Relaxed structures: R-3m Bi2Se3(0001) on Fm-3m HfO2(111)

3 cells of Bi2Se3(0001) on 4 of HfO2(111), with [1-100] along [10-1]; the film is strained by −0.8% and −0.8% in the plane and +1.0% along its normal. The learned potential PET-MAD placed the film on the substrate, for up to three pairs of terminations. DFT then relaxed up to 6 Å on each side of the interface, with the rest of the substrate held and the rest of the film rigid, and the same atoms of each slab alone.

The interface (18 Bi, 28 Hf, 56 O and 27 Se atoms), relaxed in r2SCAN+rVV10:
129
Lattice="7.1247 0 0 -3.5624 6.1702 0 0 0 64" pbc="T T F"
O 0.002 2.056 7.741
O 3.564 2.056 7.741
O -1.779 5.141 7.741
O 1.783 5.141 7.741
Hf 1.778 3.079 8.539
Hf 5.341 3.079 8.539
Hf -0.003 6.164 8.539
Hf 3.559 6.164 8.539
O 1.782 1.027 9.272
O 5.344 1.027 9.272
O 0.001 4.112 9.272
O 3.563 4.112 9.272
O 1.781 3.083 10.673
O 5.344 3.083 10.673
O 0 6.168 10.673
O 3.562 6.168 10.673
Hf 1.775 1.026 11.415
Hf 5.337 1.026 11.415
Hf -0.006 4.111 11.415
Hf 3.556 4.111 11.415
O 0 2.055 12.143
O 3.562 2.055 12.143
O -1.782 5.14 12.143
O 1.781 5.14 12.143
O 1.781 1.028 13.611
O 5.343 1.028 13.611
O 0 4.114 13.611
O 3.562 4.114 13.611
Hf 0 2.057 14.338
Hf 3.562 2.057 14.338
Hf -1.781 5.142 14.338
Hf 1.781 5.142 14.338
O 0 0 15.065
O 3.562 0 15.065
O -1.781 3.085 15.065
O 1.781 3.085 15.065
O 0 2.057 16.519
O 3.562 2.057 16.519
O -1.781 5.142 16.519
O 1.781 5.142 16.519
Hf 0 0 17.246
Hf 3.562 0 17.246
Hf -1.781 3.085 17.246
Hf 1.781 3.085 17.246
O 1.781 1.028 17.974
O 5.343 1.028 17.974
O 0 4.114 17.974
O 3.562 4.114 17.974
O 0 0 19.428
O 3.562 0 19.428
O -1.781 3.085 19.428
O 1.781 3.085 19.428
Hf 1.781 1.028 20.155
Hf 5.343 1.028 20.155
Hf 0 4.114 20.155
Hf 3.562 4.114 20.155
O 0 2.057 20.882
O 3.562 2.057 20.882
O -1.781 5.142 20.882
O 1.781 5.142 20.882
O 1.764 1.011 22.341
O 5.361 1.012 22.342
O 0 4.121 22.375
O 3.561 4.141 22.351
Hf -0.001 2.053 23.084
Hf 3.562 2.056 23.096
Hf -1.783 5.147 23.078
Hf 1.785 5.145 23.079
O 3.567 0.04 23.821
O 1.803 3.055 23.804
O 5.317 3.065 23.803
O 0 0.012 23.861
O -0.007 2.117 25.22
O -1.74 5.114 25.201
O 1.748 5.1 25.202
O 3.563 2.074 25.271
Hf -1.777 3.107 25.951
Hf 1.765 3.085 25.952
Hf 0.01 6.154 25.96
Hf 3.562 6.167 25.973
O 1.741 1.018 26.711
O 5.364 0.978 26.711
O 3.586 4.165 26.732
O -0.001 4.13 26.79
Se 5.881 2.034 29.656
Se 2.298 4.059 29.654
Se -1.235 6.114 29.657
Bi 1.128 2.02 31.223
Bi 4.696 4.066 31.222
Bi 1.122 6.122 31.221
Se 3.503 2.011 33.166
Se -0.059 4.071 33.155
Se 3.501 6.126 33.179
Bi 5.878 2.013 35.114
Bi 2.316 4.069 35.114
Bi -1.246 6.126 35.114
Se 1.128 2.013 36.692
Se 4.69 4.07 36.692
Se 1.128 6.126 36.692
Se 3.507 2.012 39.463
Se -0.056 4.069 39.463
Se 3.507 6.125 39.463
Bi 5.882 2.012 41.039
Bi 2.32 4.069 41.039
Bi -1.242 6.125 41.039
Se 1.13 2.011 42.992
Se 4.692 4.068 42.992
Se 1.13 6.124 42.992
Bi 3.503 2.013 44.946
Bi -0.059 4.069 44.946
Bi 3.503 6.126 44.946
Se 5.878 2.013 46.523
Se 2.315 4.07 46.523
Se -1.247 6.126 46.523
Se 1.132 2.012 49.294
Se 4.694 4.069 49.294
Se 1.132 6.125 49.294
Bi 3.507 2.012 50.871
Bi -0.055 4.069 50.871
Bi 3.507 6.125 50.871
Se 5.884 2.015 52.803
Se 2.322 4.071 52.803
Se -1.24 6.128 52.803
Bi 1.134 2.018 54.753
Bi 4.696 4.075 54.753
Bi 1.134 6.132 54.753
Se 3.509 2.019 56.31
Se -0.053 4.076 56.31
Se 3.509 6.132 56.31

The strained slab of R-3m Bi2Se3(0001) alone (18 Bi and 27 Se atoms), relaxed in r2SCAN+rVV10:
45
Lattice="7.1247 0 0 -3.5624 6.1702 0 0 0 40.32" pbc="T T F"
Se 5.881 2.008 6.842
Se 2.318 4.064 6.842
Se -1.244 6.121 6.842
Bi 1.129 2.009 8.4
Bi 4.691 4.066 8.4
Bi 1.129 6.123 8.4
Se 3.506 2.009 10.349
Se -0.056 4.066 10.349
Se 3.506 6.122 10.349
Bi 5.879 2.011 12.282
Bi 2.316 4.068 12.282
Bi -1.246 6.125 12.282
Se 1.128 2.011 13.86
Se 4.69 4.068 13.86
Se 1.128 6.125 13.86
Se 3.507 2.011 16.631
Se -0.055 4.067 16.631
Se 3.507 6.124 16.631
Bi 5.883 2.011 18.207
Bi 2.32 4.067 18.207
Bi -1.242 6.124 18.207
Se 1.13 2.01 20.16
Se 4.693 4.066 20.16
Se 1.13 6.123 20.16
Bi 3.504 2.011 22.113
Bi -0.059 4.068 22.113
Bi 3.504 6.125 22.113
Se 5.878 2.011 23.691
Se 2.315 4.068 23.691
Se -1.247 6.125 23.691
Se 1.132 2.011 26.462
Se 4.694 4.067 26.462
Se 1.132 6.124 26.462
Bi 3.508 2.011 28.039
Bi -0.055 4.067 28.039
Bi 3.508 6.124 28.039
Se 5.885 2.013 29.971
Se 2.322 4.07 29.971
Se -1.24 6.127 29.971
Bi 1.134 2.017 31.921
Bi 4.696 4.074 31.921
Bi 1.134 6.13 31.921
Se 3.51 2.018 33.478
Se -0.053 4.074 33.478
Se 3.509 6.131 33.478
